Relaxed structures from a DFT study of an O vacancy in a stack of monoclinic HfO2(001) between Ti3AlC(001) electrodes

They can include metastable forms and reference structures, such as a clean host or a free molecule. Learned potentials proposed many of the starting structures, and made any amorphous part.

A periodic cell (Al24C16Hf60O119Ti56, net moment 3.4 μB), relaxed in HSE06:
275
Lattice="11.465 0 0 0.1213 11.555 0 -0.1703 -0.0264 27.0617" pbc="T T T"
Al 5.243 0.055 0.027
Ti 5.611 3.131 0.009
Al 8.385 8.835 0.029
Al 10.981 0.024 0.058
Ti 2.578 6.078 0.056
Al 8.268 3.112 0.229
Al 5.408 5.801 0.232
Al 2.526 8.81 0.194
Ti 1.053 1.583 1.834
Ti 6.856 10.226 1.814
Ti 3.884 1.58 1.858
Ti 1.091 4.425 1.882
Ti 9.707 7.319 1.94
C 2.44 0.126 1.987
C 8.189 0.113 2.033
Ti 6.731 1.523 2.009
Ti 9.647 1.547 2.044
Ti 3.901 4.41 2.039
Ti 6.888 7.38 1.99
C 5.41 8.774 2.007
C 11.147 8.78 2.049
Ti 9.697 10.203 1.983
Ti 4.029 10.257 2.01
C 5.357 3.004 2.08
C 11.088 2.997 2.055
Ti 9.719 4.487 2.122
C 2.517 5.886 2.104
C 8.26 5.894 2.093
Ti 1.049 7.281 2.057
Ti 3.98 7.314 2.135
Ti 1.117 10.239 2.079
Ti 6.806 4.462 2.229
Ti 8.096 0.023 4.096
Al 5.319 0.106 4.108
Al 11.053 0.133 4.088
Ti 2.519 0.226 4.073
Ti 5.245 2.901 4.147
Al 2.482 2.991 4.122
Al 8.238 2.979 4.149
Ti 11.211 3.055 4.14
Ti 11.056 8.694 4.128
Al 2.556 8.767 4.112
Al 8.273 8.775 4.122
Ti 5.521 8.863 4.101
Ti 2.421 5.766 4.167
Al 5.384 5.901 4.164
Al 11.117 5.882 4.172
Ti 8.329 5.992 4.212
Ti 1.118 10.22 6.038
Ti 9.655 1.53 6.138
Ti 3.974 7.33 6.147
C 2.456 0.109 6.159
C 8.192 0.1 6.174
C 5.372 2.982 6.211
C 11.08 2.996 6.225
Ti 6.818 4.427 6.162
C 5.415 8.775 6.172
C 11.136 8.766 6.226
Ti 9.697 10.185 6.165
Ti 4.048 10.269 6.19
Ti 6.712 1.475 6.258
Ti 1.085 1.6 6.268
Ti 3.896 4.401 6.253
Ti 9.719 4.487 6.283
C 2.523 5.888 6.263
Ti 1.045 7.28 6.276
Ti 6.869 7.36 6.298
Ti 6.864 10.208 6.348
Ti 3.902 1.547 6.372
C 8.241 5.892 6.357
Ti 9.68 7.343 6.434
Ti 1.083 4.429 6.46
Al 8.243 2.902 8.037
Al 2.549 8.881 8.002
Al 11.032 0.03 8.054
Al 5.368 5.834 8.125
Ti 5.359 8.593 8.241
Ti 2.255 -0.008 8.256
Al 5.298 0.073 8.335
Ti 8.277 0.163 8.269
Al 2.595 3.067 8.278
Ti 5.367 3.097 8.297
Al 11.079 5.865 8.258
Ti 11.311 8.958 8.336
Ti 11.094 2.752 8.355
Ti 2.616 6.149 8.41
Al 8.378 8.946 8.382
Ti 8.216 5.496 8.509
O 3.529 3.234 9.93
O 2.463 0.705 10
O 10.419 5.841 9.991
O 8.068 0.968 10.131
O 5.758 8.286 10.105
O 0.225 2.355 10.305
O 11.273 8.596 10.264
O 5.275 11.451 10.288
O 2.54 6.715 10.43
O 7.607 4.851 10.52
Hf 6.418 6.443 10.872
Hf 1.812 8.531 10.868
Hf 4.075 1.568 10.963
Hf 10.97 4.103 10.969
Hf 7.736 2.867 11.086
Hf 8.826 10.971 11.089
Hf 0.858 0.635 11.23
Hf 3.217 4.952 11.212
Hf 10.16 7.344 11.361
Hf 5.443 9.766 11.378
O 5.828 2.466 11.586
O 8.142 7.276 11.616
O 10.407 0.097 11.732
O 1.247 4.667 11.721
O 3.499 9.383 11.678
O 9.604 3.097 12.135
O 5.106 5.38 12.084
O 7.364 10.046 12.235
O 2.752 0.77 12.415
O 0.575 7.604 12.406
O 1.257 10.168 12.468
O 3.555 3.182 12.558
O 10.422 5.569 12.594
O 5.861 7.849 12.633
O 8.123 0.889 12.653
O 9.73 8.728 12.925
O 0.491 1.675 13.023
O 7.39 3.863 13.052
O 2.886 6.069 13.117
O 5.114 10.84 13.158
Hf 9.977 1.234 13.513
Hf 5.426 3.532 13.456
Hf 7.738 8.193 13.486
Hf 3.094 10.464 13.512
Hf 0.891 5.827 13.551
Hf 9.085 4.543 13.888
Hf 4.552 6.852 13.919
Hf 0.024 9.177 13.899
Hf 6.903 11.508 13.944
Hf 2.252 2.226 13.963
O 5.85 1.741 14.308
O 1.318 4.009 14.342
O 8.234 6.386 14.275
O 3.597 8.63 14.297
O 10.593 11.006 14.337
O 10.007 2.88 14.841
O 5.464 5.161 14.835
O 0.923 7.471 14.943
O 7.803 9.808 14.868
O 3.114 0.517 14.965
O 8.494 0.799 15.201
O 3.92 3.1 15.187
O 10.842 5.418 15.184
O 6.283 7.74 15.196
O 1.678 10.034 15.161
O 8.071 4.248 15.725
O 10.376 8.824 15.676
O 1.152 1.899 15.759
O 3.573 6.564 15.801
O 5.908 11.201 15.796
Hf 0.251 3.732 16.132
Hf 7.157 6.058 16.128
Hf 2.595 8.337 16.147
Hf 9.496 10.657 16.122
Hf 4.798 1.412 16.153
Hf 8.547 2.434 16.541
Hf 1.643 0.101 16.579
Hf 3.996 4.725 16.561
Hf 10.896 7.049 16.555
Hf 6.329 9.364 16.562
O 1.985 4.457 16.921
O 4.323 9.1 16.919
O 6.55 2.104 16.971
O 8.887 6.716 16.964
O 11.225 11.32 16.957
O 10.423 2.711 17.472
O 5.885 5.042 17.507
O 1.322 7.322 17.542
O 8.222 9.647 17.512
O 3.536 0.391 17.553
O 8.836 0.563 17.787
O 4.285 2.842 17.795
O 11.191 5.176 17.806
O 6.63 7.494 17.805
O 2.067 9.779 17.829
O 1.277 1.116 18.399
O 8.174 3.462 18.382
O 3.633 5.697 18.436
O 10.523 8.12 18.358
O 5.96 10.368 18.419
Hf 10.727 0.832 18.745
Hf 6.19 3.098 18.771
Hf 1.624 5.448 18.767
Hf 8.516 7.794 18.774
Hf 3.962 10.07 18.787
Hf 3.018 1.806 19.187
Hf 9.896 4.19 19.17
Hf 5.369 6.462 19.192
Hf 0.786 8.757 19.206
Hf 7.687 11.12 19.179
O 2.034 3.584 19.52
O 4.368 8.233 19.547
O 11.369 10.589 19.617
O 9.063 6.036 19.671
O 10.776 2.501 20.046
O 1.677 7.081 20.144
O 3.887 0.13 20.163
O 6.287 4.772 20.171
O 8.574 9.422 20.157
O 4.772 2.703 20.349
O 9.265 0.408 20.36
O 0.156 5.026 20.446
O 7.037 7.358 20.409
O 2.474 9.632 20.539
O 8.824 3.875 20.966
O 11.15 8.414 21.008
O 6.679 10.848 20.99
O 1.966 1.484 21.071
O 4.379 6.173 21.055
Hf 1.019 3.307 21.339
Hf 5.548 1.01 21.356
Hf 7.933 5.67 21.441
Hf 3.416 7.939 21.432
Hf 10.294 10.284 21.392
Hf 9.219 2.052 21.71
Hf 4.877 4.326 21.808
Hf 0.234 6.643 21.83
Hf 7.116 9.009 21.826
Hf 2.48 11.228 21.917
O 2.824 3.946 22.114
O 7.272 1.667 22.228
O 5.101 8.757 22.203
O 0.516 10.902 22.365
O 11.115 2.323 22.536
O 9.736 5.986 22.514
O 2.109 6.868 22.68
O 4.239 0.035 22.791
O 6.689 4.666 22.845
O 9.07 9.239 22.768
O 9.562 0.233 22.926
O 5.03 2.471 22.922
O 7.438 7.21 22.957
O 0.571 4.728 23.109
O 2.854 9.336 23.302
O 8.859 3.139 23.584
O 11.332 7.764 23.621
O 4.437 5.336 23.652
O 6.785 10.097 23.654
O 1.941 0.72 23.841
Hf -0.066 0.824 23.943
Hf 2.504 4.89 23.922
Hf 6.969 2.555 24.119
Hf 9.313 7.379 24.077
Hf 4.809 9.805 24.105
Hf 3.763 1.59 24.346
Hf 10.381 4.196 24.262
Hf 6.125 6.215 24.439
Hf 8.655 10.683 24.38
Hf 1.618 8.139 24.503
O 5.32 8.01 24.89
O 7.621 0.817 24.971
O 2.652 3.223 25.019
O 11.161 2.537 25.088
O 8.089 6.115 25.098
O 2.23 6.388 25.196
O 5.349 2.36 25.333
O 10.578 11.233 25.295
O 9.007 8.881 25.407
O 4.296 11.445 25.411
Al 10.849 5.797 26.936
Ti 5.156 8.516 26.929
Ti 2.5 11.456 26.947
Ti 7.886 0.382 27.003
Al 2.391 3.033 26.961
Ti 10.866 3.01 26.977
Ti 7.935 5.705 27.019
Ti 11.053 8.717 27.03

A periodic cell (Al24C16Hf60O119Ti56, net moment 1.9 μB), relaxed in HSE06:
275
Lattice="11.465 0 0 0.1213 11.555 0 -0.1703 -0.0264 27.0617" pbc="T T T"
Al 5.245 0.05 0.029
Ti 5.614 3.131 0.012
Al 8.389 8.838 0.032
Al 10.983 0.027 0.059
Ti 2.589 6.084 0.054
Al 8.272 3.112 0.226
Al 5.415 5.803 0.234
Al 2.541 8.818 0.186
Ti 1.06 1.587 1.831
Ti 6.859 10.229 1.821
Ti 3.889 1.583 1.862
Ti 1.096 4.43 1.875
Ti 9.716 7.319 1.937
C 2.446 0.127 1.995
C 8.194 0.114 2.038
Ti 6.737 1.527 2.007
Ti 9.654 1.55 2.042
Ti 3.906 4.412 2.039
Ti 6.893 7.381 2.001
C 5.416 8.774 2.011
C 11.153 8.783 2.049
Ti 9.703 10.205 1.986
Ti 4.035 10.259 2.021
C 5.362 3.007 2.085
C 11.094 3.001 2.05
Ti 9.726 4.49 2.109
C 2.524 5.888 2.102
C 8.268 5.895 2.087
Ti 1.058 7.286 2.051
Ti 3.986 7.316 2.144
Ti 1.122 10.243 2.075
Ti 6.812 4.464 2.228
Ti 8.1 0.033 4.101
Al 5.324 0.113 4.114
Al 11.058 0.138 4.091
Ti 2.525 0.231 4.079
Al 2.487 2.997 4.126
Al 8.245 2.985 4.148
Ti 11.211 3.06 4.138
Ti 11.063 8.693 4.128
Al 2.559 8.771 4.115
Al 8.282 8.776 4.13
Ti 5.523 8.871 4.107
Ti 5.253 2.906 4.153
Ti 2.427 5.774 4.168
Al 5.391 5.901 4.17
Al 11.123 5.882 4.17
Ti 8.345 5.982 4.207
Ti 1.124 10.225 6.043
Ti 9.655 1.537 6.141
Ti 3.976 7.337 6.148
C 2.459 0.116 6.164
C 8.196 0.104 6.178
C 5.377 2.987 6.222
C 11.083 3.002 6.226
Ti 6.826 4.431 6.166
C 5.421 8.78 6.181
C 11.143 8.773 6.225
Ti 9.698 10.187 6.171
Ti 4.052 10.276 6.193
Ti 6.717 1.482 6.264
Ti 1.085 1.604 6.265
Ti 3.907 4.407 6.267
Ti 9.717 4.488 6.295
C 2.527 5.891 6.265
Ti 1.054 7.289 6.274
Ti 6.88 7.365 6.293
Ti 3.908 1.554 6.381
C 8.25 5.897 6.351
Ti 9.695 7.342 6.43
Ti 6.867 10.214 6.356
Ti 1.081 4.437 6.451
Al 8.24 2.911 8.04
Al 2.553 8.885 8.005
Al 11.035 0.037 8.055
Al 5.384 5.847 8.116
Ti 5.356 8.6 8.247
Ti 2.256 -0.006 8.259
Al 5.3 0.08 8.34
Ti 8.282 0.167 8.276
Al 2.576 3.066 8.275
Ti 5.317 3.116 8.316
Al 11.093 5.877 8.257
Ti 11.317 8.966 8.337
Ti 11.088 2.76 8.357
Ti 2.637 6.147 8.41
Al 8.381 8.943 8.387
Ti 8.262 5.53 8.525
O 3.544 3.234 9.92
O 2.458 0.719 9.998
O 10.383 5.839 9.979
O 8.058 0.962 10.137
O 5.769 8.287 10.106
O 0.22 2.358 10.308
O 11.279 8.588 10.259
O 5.274 11.447 10.294
O 2.551 6.716 10.428
O 7.587 4.835 10.522
Hf 6.416 6.44 10.877
Hf 1.814 8.529 10.869
Hf 4.074 1.564 10.964
Hf 10.958 4.106 10.965
Hf 7.738 2.858 11.099
Hf 8.825 10.965 11.09
Hf 0.853 0.636 11.229
Hf 3.21 4.948 11.212
Hf 10.153 7.347 11.356
Hf 5.442 9.762 11.383
O 5.825 2.466 11.586
O 8.137 7.262 11.627
O 10.404 0.096 11.732
O 1.239 4.672 11.713
O 3.498 9.381 11.68
O 9.603 3.097 12.14
O 5.1 5.378 12.083
O 7.361 10.044 12.239
O 2.75 0.765 12.415
O 0.57 7.602 12.403
O 1.254 10.164 12.468
O 3.548 3.179 12.554
O 10.416 5.571 12.59
O 5.857 7.845 12.634
O 8.12 0.891 12.656
O 9.726 8.73 12.918
O 0.488 1.67 13.025
O 7.388 3.857 13.058
O 2.88 6.064 13.117
O 5.112 10.837 13.161
Hf 9.976 1.231 13.515
Hf 5.421 3.529 13.456
Hf 0.885 5.826 13.549
Hf 7.735 8.19 13.489
Hf 3.09 10.462 13.514
Hf 9.083 4.543 13.891
Hf 4.547 6.849 13.919
Hf 0.021 9.174 13.897
Hf 6.902 11.506 13.945
Hf 2.248 2.223 13.963
O 5.844 1.738 14.306
O 1.312 4.006 14.338
O 8.233 6.384 14.28
O 3.593 8.626 14.296
O 10.59 11.003 14.337
O 10.004 2.877 14.842
O 5.461 5.158 14.835
O 0.919 7.469 14.941
O 7.8 9.806 14.87
O 3.111 0.514 14.965
O 8.492 0.796 15.203
O 3.916 3.098 15.185
O 10.838 5.416 15.182
O 6.28 7.737 15.196
O 1.674 10.031 15.161
O 8.07 4.247 15.727
O 10.371 8.82 15.673
O 1.149 1.897 15.759
O 3.57 6.562 15.801
O 5.906 11.199 15.798
Hf 0.249 3.73 16.131
Hf 7.154 6.055 16.13
Hf 2.592 8.335 16.147
Hf 9.493 10.654 16.123
Hf 4.795 1.41 16.154
Hf 8.545 2.432 16.541
Hf 1.641 0.098 16.579
Hf 3.993 4.722 16.562
Hf 10.893 7.047 16.555
Hf 6.326 9.362 16.563
O 1.982 4.455 16.919
O 4.32 9.098 16.919
O 6.546 2.104 16.969
O 8.885 6.713 16.966
O 11.223 11.316 16.957
O 10.421 2.709 17.472
O 5.883 5.038 17.508
O 1.319 7.319 17.541
O 8.219 9.645 17.513
O 3.533 0.388 17.553
O 8.834 0.561 17.787
O 4.282 2.84 17.795
O 11.188 5.174 17.804
O 6.627 7.491 17.806
O 2.065 9.777 17.829
O 1.275 1.113 18.399
O 8.172 3.461 18.382
O 3.63 5.693 18.436
O 10.521 8.12 18.356
O 5.957 10.364 18.419
Hf 10.725 0.83 18.745
Hf 6.188 3.095 18.772
Hf 1.622 5.446 18.766
Hf 8.513 7.792 18.775
Hf 3.959 10.068 18.787
Hf 3.015 1.803 19.187
Hf 9.894 4.188 19.169
Hf 5.367 6.459 19.193
Hf 0.783 8.755 19.205
Hf 7.684 11.12 19.179
O 2.031 3.581 19.518
O 4.365 8.23 19.547
O 11.368 10.588 19.618
O 9.062 6.036 19.674
O 10.773 2.5 20.044
O 1.675 7.079 20.143
O 3.884 0.128 20.164
O 6.285 4.769 20.172
O 8.571 9.421 20.157
O 9.263 0.405 20.359
O 4.769 2.701 20.35
O 0.154 5.024 20.445
O 7.035 7.355 20.41
O 2.472 9.629 20.541
O 8.823 3.873 20.967
O 11.147 8.411 21.006
O 6.675 10.845 20.99
O 1.964 1.482 21.071
O 4.378 6.171 21.056
Hf 1.016 3.305 21.338
Hf 5.545 1.008 21.356
Hf 7.932 5.668 21.443
Hf 3.413 7.935 21.432
Hf 10.293 10.283 21.392
Hf 9.217 2.049 21.709
Hf 4.876 4.323 21.81
Hf 0.231 6.641 21.829
Hf 7.115 9.008 21.824
Hf 2.478 11.227 21.918
O 2.822 3.947 22.11
O 7.269 1.663 22.229
O 5.099 8.754 22.202
O 0.515 10.899 22.367
O 11.114 2.316 22.531
O 9.735 5.981 22.518
O 2.106 6.864 22.679
O 4.235 0.032 22.791
O 6.689 4.662 22.848
O 9.068 9.238 22.767
O 9.559 0.231 22.924
O 5.026 2.467 22.923
O 7.437 7.21 22.959
O 0.568 4.724 23.108
O 2.853 9.33 23.306
O 8.858 3.134 23.584
O 11.329 7.761 23.618
O 6.782 10.098 23.65
O 4.437 5.338 23.654
O 1.939 0.716 23.846
Hf -0.069 0.825 23.944
Hf 2.503 4.887 23.917
Hf 6.967 2.553 24.116
Hf 9.313 7.383 24.077
Hf 4.809 9.801 24.101
Hf 10.374 4.203 24.26
Hf 3.762 1.583 24.356
Hf 6.128 6.213 24.44
Hf 8.65 10.685 24.377
Hf 1.616 8.133 24.505
O 5.33 8.013 24.894
O 7.616 0.816 24.973
O 2.655 3.225 25.018
O 11.162 2.543 25.081
O 8.098 6.099 25.089
O 2.224 6.38 25.195
O 5.349 2.369 25.333
O 10.565 11.243 25.298
O 8.996 8.883 25.404
O 4.316 11.437 25.408
Al 10.858 5.801 26.929
Ti 5.17 8.511 26.936
Ti 2.49 11.488 26.94
Ti 7.891 0.38 27.005
Al 2.397 3.033 26.957
Ti 10.874 3.013 26.971
Ti 7.939 5.707 27.015
Ti 11.062 8.722 27.029
